Relaxed structures: P63mc ZnO(10-10) on C2/m AlNbO4(001)

4 cells of ZnO(10-10) on 3 of AlNbO4(001), with [1-210] along [1-10]; the film is strained by +3.5% and −2.1% in the plane and −0.5% along its normal. The learned potential PET-MAD placed the film on the substrate, for up to three pairs of terminations. DFT then relaxed up to 6 Å on each side of the interface, with the rest of the substrate held and the rest of the film rigid, and the same atoms of each slab alone.

The interface (18 Al, 18 Nb, 136 O and 64 Zn atoms), relaxed in r2SCAN+rVV10:
236
Lattice="1.8774 6.0536 0 -9.3872 6.0536 0 0 0 53.76" pbc="T T F"
O -1.879 2.042 7.345
O -7.511 8.096 7.345
O -3.756 8.096 7.345
O -3.755 4.274 7.478
O 0 4.274 7.478
O -5.632 10.327 7.478
O -5.632 5.829 7.601
O -1.877 5.829 7.601
O -7.51 11.882 7.601
Al -5.632 3.841 7.725
Al -1.877 3.841 7.725
Al -7.509 9.894 7.725
Nb -7.51 6.357 7.992
Nb -3.755 6.357 7.992
Nb -0.001 6.357 7.992
O -5.633 3.739 9.515
O -1.879 3.739 9.515
O -7.511 9.792 9.515
O -7.511 6.489 9.781
O -3.756 6.489 9.781
O -0.001 6.489 9.781
Nb -5.635 3.883 11.298
Nb -1.88 3.883 11.298
Nb -7.513 9.937 11.298
O -3.756 4.408 11.496
O -0.002 4.408 11.496
O -5.634 10.462 11.496
Al -7.51 6.345 11.631
Al -3.755 6.345 11.631
Al 0 6.345 11.631
O -1.879 2.115 11.886
O -5.632 6.001 11.854
O -1.877 6.001 11.854
O -7.511 8.168 11.886
O -3.756 8.168 11.886
O -7.509 12.054 11.854
O -5.632 4.049 13.581
O -1.877 4.049 13.581
O -7.51 6.227 13.612
O -3.755 6.227 13.612
O 0 6.227 13.612
O -7.51 10.103 13.581
Al -5.632 5.876 13.822
Al -1.877 5.876 13.822
Al -7.51 11.929 13.822
O 0 1.758 13.99
O -5.632 7.811 13.99
O -1.877 7.811 13.99
Nb -1.877 2.283 14.197
Nb -7.51 8.337 14.197
Nb -3.755 8.337 14.197
O -5.632 5.721 15.649
O -1.877 5.721 15.649
O -7.51 11.775 15.649
O -1.877 2.424 15.984
O -7.51 8.478 15.984
O -3.755 8.478 15.984
Nb -5.632 5.863 17.436
Nb -1.877 5.863 17.436
Nb -7.51 11.916 17.436
O -7.51 6.388 17.643
O -3.755 6.388 17.643
O 0 6.388 17.643
Al -1.877 2.27 17.811
Al -7.51 8.323 17.811
Al -3.755 8.323 17.811
O 0 1.919 18.021
O -5.632 7.973 18.021
O -1.877 7.973 18.021
O -5.632 4.097 18.052
O -1.877 4.097 18.052
O -7.51 10.15 18.052
O -1.885 6.035 19.681
O -1.874 2.151 19.76
O -5.625 6.029 19.798
O -7.501 8.217 19.78
O -3.764 8.202 19.794
O -7.506 12.084 19.794
Al -1.889 7.862 19.933
Al 0.016 1.806 20.02
Al -5.633 7.862 20.009
O -3.768 3.719 20.11
O -0.005 3.767 20.131
O -5.618 9.808 20.186
Nb -1.882 4.259 20.257
Nb -5.624 4.268 20.442
Nb -7.504 10.311 20.412
O -1.847 7.617 21.744
O 0.061 1.772 21.846
O -5.677 7.759 21.869
O -2.003 4.469 22.031
O -5.55 4.349 22.236
O -7.526 10.332 22.198
Nb -1.852 7.757 23.501
Nb -5.593 7.866 23.648
Nb 0.036 1.8 23.661
Al -1.872 4.256 23.754
O -1.885 2.136 23.877
O -3.674 8.302 23.858
O -0.149 3.922 23.958
O -9.176 6.085 23.983
Al -7.792 10.426 24.075
O -3.595 3.761 24.187
Al -5.559 4.238 24.186
O -5.689 6.125 24.239
O -7.467 8.452 24.175
O -1.894 6.023 24.266
O -5.517 9.894 24.367
O 0.018 1.937 25.967
O 1.311 4.777 25.986
O -5.246 3.864 26.083
Zn -3.378 3.22 26.233
Zn -6.114 10.529 26.179
Zn -2.263 6.143 26.262
O -4.01 6.776 26.317
Zn -7.498 7.668 26.252
Zn 0.863 6.591 26.799
Zn -0.082 3.677 26.856
O -1.001 7.486 26.92
O -1.958 4.349 26.953
Zn -5.239 5.571 27.06
O -7.164 5.952 27.059
Zn -4.271 8.471 27.075
O -6.208 8.813 27.105
O -0.413 0.522 28.737
O 0.543 3.556 28.773
Zn -2.651 4.569 28.85
Zn -1.689 7.604 28.818
O -4.538 5.135 28.874
Zn -7.89 6.098 28.884
O -3.57 8.201 28.903
Zn -6.94 9.111 28.895
Zn -0.567 2.235 29.729
Zn 0.374 5.271 29.742
O -2.442 2.85 29.767
Zn -5.717 3.868 29.783
O -1.51 5.883 29.751
Zn -4.753 6.881 29.76
O -6.686 7.371 29.783
O -5.761 10.418 29.768
O 0.113 2.09 31.601
Zn -3.14 3.049 31.603
O -5.05 3.604 31.601
O 1.052 5.117 31.601
Zn -2.202 6.076 31.603
O -4.111 6.631 31.601
Zn -7.365 7.59 31.603
Zn -6.426 10.616 31.603
Zn -1.028 0.782 32.542
Zn -0.089 3.808 32.542
O -2 4.359 32.545
Zn -5.252 5.322 32.542
O -7.163 5.872 32.545
O -1.061 7.385 32.545
Zn -4.313 8.349 32.542
O -6.224 8.899 32.545
O -0.356 0.577 34.385
O 0.583 3.604 34.385
Zn -2.671 4.563 34.387
O -4.58 5.117 34.385
Zn -7.834 6.076 34.387
Zn -1.732 7.59 34.387
O -3.642 8.144 34.385
Zn -6.895 9.103 34.387
Zn -0.558 2.295 35.327
O -2.469 2.845 35.329
Zn -5.721 3.809 35.327
Zn 0.381 5.322 35.327
O -1.53 5.872 35.329
Zn -4.782 6.835 35.327
O -6.693 7.385 35.329
O -5.755 10.412 35.329
O 0.113 2.09 37.169
Zn -3.14 3.049 37.172
O -5.05 3.604 37.169
O 1.052 5.117 37.169
Zn -2.202 6.076 37.172
O -4.111 6.631 37.169
Zn -7.365 7.59 37.172
Zn -6.426 10.616 37.172
Zn -1.028 0.782 38.111
Zn -0.089 3.808 38.111
O -2 4.359 38.113
Zn -5.252 5.322 38.111
O -7.163 5.872 38.113
O -1.061 7.385 38.113
Zn -4.313 8.349 38.111
O -6.224 8.899 38.113
O -0.356 0.577 39.954
O 0.583 3.604 39.954
Zn -2.671 4.563 39.956
O -4.58 5.117 39.954
Zn -7.834 6.076 39.956
Zn -1.732 7.59 39.956
O -3.642 8.144 39.954
Zn -6.895 9.103 39.956
Zn -0.558 2.295 40.895
O -2.469 2.845 40.898
Zn -5.721 3.809 40.895
Zn 0.381 5.322 40.895
O -1.53 5.872 40.898
Zn -4.782 6.835 40.895
O -6.693 7.385 40.898
O -5.755 10.412 40.898
O 0.13 2.088 42.728
O -5.032 3.602 42.728
O 1.069 5.115 42.728
O -4.094 6.628 42.728
Zn -3.123 3.048 42.759
Zn -2.185 6.075 42.759
Zn -7.348 7.588 42.759
Zn -6.409 10.615 42.759
Zn -1.044 0.793 43.606
Zn -0.105 3.82 43.606
Zn -5.269 5.333 43.606
Zn -4.33 8.36 43.606
O -1.994 4.358 43.684
O -7.157 5.872 43.684
O -1.056 7.385 43.684
O -6.219 8.899 43.684
O -0.351 0.582 45.499
O 0.588 3.609 45.499
O -4.575 5.123 45.499
O -3.636 8.149 45.499
Zn -2.678 4.572 45.62
Zn -7.841 6.086 45.62
Zn -1.74 7.599 45.62
Zn -6.902 9.112 45.62
Zn -0.745 2.367 46.088
Zn -5.908 3.881 46.088
Zn 0.193 5.394 46.088
Zn -4.97 6.907 46.088
O -2.483 2.852 46.417
O -1.544 5.879 46.417
O -6.707 7.392 46.417
O -5.769 10.419 46.417

The strained slab of P63mc ZnO(10-10) alone (64 O and 64 Zn atoms), relaxed in r2SCAN+rVV10:
128
Lattice="1.8774 6.0536 0 -9.3872 6.0536 0 0 0 33.6" pbc="T T F"
O 0.101 2.089 6.631
O -5.063 3.603 6.631
O 1.039 5.116 6.631
O -4.124 6.629 6.632
Zn -3.325 3.118 6.962
Zn -2.387 6.145 6.962
Zn -7.55 7.658 6.962
Zn -6.611 10.685 6.962
Zn -1.035 0.783 7.429
Zn -0.096 3.811 7.429
Zn -5.259 5.324 7.43
Zn -4.32 8.351 7.429
O -1.993 4.36 7.552
O -7.156 5.874 7.552
O -1.055 7.387 7.552
O -6.217 8.9 7.552
O -0.352 0.569 9.365
O 0.587 3.596 9.365
Zn -2.687 4.57 9.444
O -4.576 5.11 9.365
Zn -7.85 6.084 9.445
Zn -1.749 7.597 9.444
O -3.637 8.136 9.365
Zn -6.912 9.11 9.445
Zn -0.541 2.286 10.291
O -2.451 2.838 10.322
Zn -5.704 3.799 10.291
Zn 0.397 5.313 10.291
O -1.513 5.865 10.322
Zn -4.766 6.826 10.291
O -6.676 7.378 10.322
O -5.737 10.405 10.322
O 0.114 2.085 12.152
Zn -3.14 3.044 12.155
O -5.049 3.598 12.152
O 1.053 5.112 12.152
Zn -2.201 6.071 12.155
O -4.11 6.625 12.152
Zn -7.364 7.584 12.155
Zn -6.425 10.611 12.155
Zn -1.027 0.776 13.094
Zn -0.088 3.803 13.094
O -1.999 4.353 13.096
Zn -5.251 5.316 13.094
O -7.162 5.866 13.096
O -1.06 7.38 13.096
Zn -4.312 8.343 13.094
O -6.223 8.893 13.096
O -0.355 0.571 14.937
O 0.583 3.598 14.937
Zn -2.67 4.557 14.939
O -4.58 5.112 14.937
Zn -7.833 6.071 14.939
Zn -1.732 7.584 14.939
O -3.641 8.138 14.937
Zn -6.895 9.097 14.939
Zn -0.558 2.289 15.878
O -2.468 2.84 15.881
Zn -5.72 3.803 15.878
Zn 0.381 5.316 15.878
O -1.53 5.866 15.881
Zn -4.782 6.83 15.878
O -6.693 7.38 15.881
O -5.754 10.407 15.881
O 0.114 2.085 17.721
Zn -3.14 3.044 17.723
O -5.049 3.598 17.721
O 1.053 5.112 17.721
Zn -2.201 6.071 17.723
O -4.11 6.625 17.721
Zn -7.364 7.584 17.723
Zn -6.425 10.611 17.723
Zn -1.027 0.776 18.663
Zn -0.088 3.803 18.663
O -1.999 4.353 18.665
Zn -5.251 5.316 18.663
O -7.162 5.866 18.665
O -1.06 7.38 18.665
Zn -4.312 8.343 18.663
O -6.223 8.893 18.665
O -0.355 0.571 20.505
O 0.583 3.598 20.505
Zn -2.67 4.557 20.508
O -4.58 5.112 20.505
Zn -7.833 6.071 20.508
Zn -1.732 7.584 20.508
O -3.641 8.138 20.505
Zn -6.895 9.097 20.508
Zn -0.558 2.289 21.447
O -2.468 2.84 21.449
Zn -5.72 3.803 21.447
Zn 0.381 5.316 21.447
O -1.53 5.866 21.449
Zn -4.782 6.83 21.447
O -6.693 7.38 21.449
O -5.754 10.407 21.449
O 0.131 2.083 23.28
Zn -3.123 3.042 23.311
O -5.032 3.596 23.28
O 1.07 5.109 23.28
Zn -2.184 6.069 23.311
O -4.093 6.623 23.28
Zn -7.347 7.582 23.311
Zn -6.408 10.609 23.311
Zn -1.044 0.788 24.158
Zn -0.105 3.814 24.158
O -1.994 4.353 24.235
Zn -5.268 5.328 24.158
O -7.157 5.866 24.235
O -1.055 7.38 24.235
Zn -4.329 8.355 24.158
O -6.218 8.893 24.235
O -0.35 0.577 26.05
O 0.589 3.604 26.05
O -4.574 5.117 26.05
O -3.636 8.144 26.05
Zn -2.678 4.567 26.171
Zn -7.84 6.08 26.171
Zn -1.739 7.593 26.171
Zn -6.902 9.107 26.171
Zn -0.745 2.362 26.64
Zn -5.908 3.875 26.64
Zn 0.194 5.388 26.64
Zn -4.969 6.902 26.64
O -2.482 2.846 26.969
O -1.544 5.873 26.969
O -6.707 7.386 26.969
O -5.768 10.413 26.969
